Relaxed structures: P-6m2 WC(10-10) on Pm-3m ScPd3(100)

2 cells of WC(10-10) on 1 of ScPd3(100), with [1-21-3] along [010]; the film is strained by −1.0% and −3.5% in the plane and +1.3% along its normal. The learned potential PET-MAD placed the film on the substrate, for up to three pairs of terminations. DFT then relaxed up to 6 Å on each side of the interface, with the rest of the substrate held and the rest of the film rigid, and the same atoms of each slab alone.

The interface (10 C, 9 Pd, 3 Sc and 10 W atoms), relaxed in r2SCAN+rVV10:
32
Lattice="3.9657 0 0 0 3.9657 0 0 0 35.84" pbc="T T F"
Pd 1.98 0.001 6.66
Pd 3.964 1.983 6.66
Sc 0 0.001 8.517
Pd 1.982 1.985 8.59
Pd 1.981 0 10.549
Pd 3.965 1.983 10.55
Sc 3.965 0.001 12.456
Pd 1.982 1.984 12.505
Pd 1.981 0.001 14.487
Pd 3.964 1.984 14.487
Sc 3.964 0.002 16.301
Pd 1.981 1.984 16.525
C 0.993 0.997 18.218
C 2.968 2.973 18.218
W 2.966 1 19.025
W 0.995 2.97 19.025
C 1.981 0.002 20.703
C 3.963 1.985 20.703
W 3.963 0.002 21.571
W 1.981 1.985 21.566
C 0.99 0.992 23.252
C 2.973 2.975 23.252
W 2.971 0.995 24.115
W 0.988 2.978 24.115
C 1.977 0.002 25.803
C 3.96 1.985 25.803
W 3.961 0.005 26.674
W 1.978 1.988 26.674
C 0.985 0.995 28.375
C 2.968 2.978 28.375
W 2.97 0.997 29.152
W 0.987 2.98 29.152

The strained slab of P-6m2 WC(10-10) alone (10 C and 10 W atoms), relaxed in r2SCAN+rVV10:
20
Lattice="3.9657 0 0 0 3.9657 0 0 0 24" pbc="T T F"
C 0.984 0.997 6.587
C 2.967 2.98 6.587
W 2.967 0.997 7.24
W 0.984 2.98 7.24
C 1.976 0.005 8.952
C 3.958 1.988 8.952
W 3.959 0.005 9.81
W 1.976 1.988 9.81
C 0.985 0.995 11.502
C 2.968 2.978 11.502
W 2.966 0.998 12.365
W 0.983 2.981 12.365
C 1.972 0.005 14.052
C 3.955 1.988 14.052
W 3.956 0.008 14.924
W 1.973 1.991 14.924
C 0.98 0.998 16.625
C 2.963 2.981 16.625
W 2.965 1 17.401
W 0.982 2.983 17.401

The interface (10 C, 9 Pd, 3 Sc and 10 W atoms), relaxed in r2SCAN+rVV10:
32
Lattice="3.9657 0 0 0 3.9657 0 0 0 35.84" pbc="T T F"
Sc 0 0 6.666
Pd 1.977 1.98 6.67
Pd 3.964 1.98 8.587
Pd 1.982 3.965 8.587
Pd 1.982 1.984 10.579
Sc 0 3.964 10.601
Pd 1.983 0 12.553
Pd 0 1.982 12.553
Pd 1.983 1.982 14.521
Sc 0.001 3.965 14.498
Pd 0.001 1.982 16.521
Pd 1.983 3.965 16.521
C 0.998 0.995 18.251
C 2.97 2.968 18.251
W 2.977 0.989 19.029
W 0.992 2.974 19.029
C 0.001 1.982 20.712
C 1.984 3.964 20.712
W 1.984 1.981 21.569
W 0.002 3.964 21.569
C 0.994 0.989 23.259
C 2.977 2.972 23.259
W 2.975 0.992 24.122
W 0.992 2.975 24.122
C 3.964 1.981 25.81
C 1.981 3.964 25.81
W 3.965 0.001 26.681
W 1.982 1.984 26.681
C 0.989 0.992 28.382
C 2.972 2.974 28.382
W 2.974 0.994 29.158
W 0.991 2.977 29.158
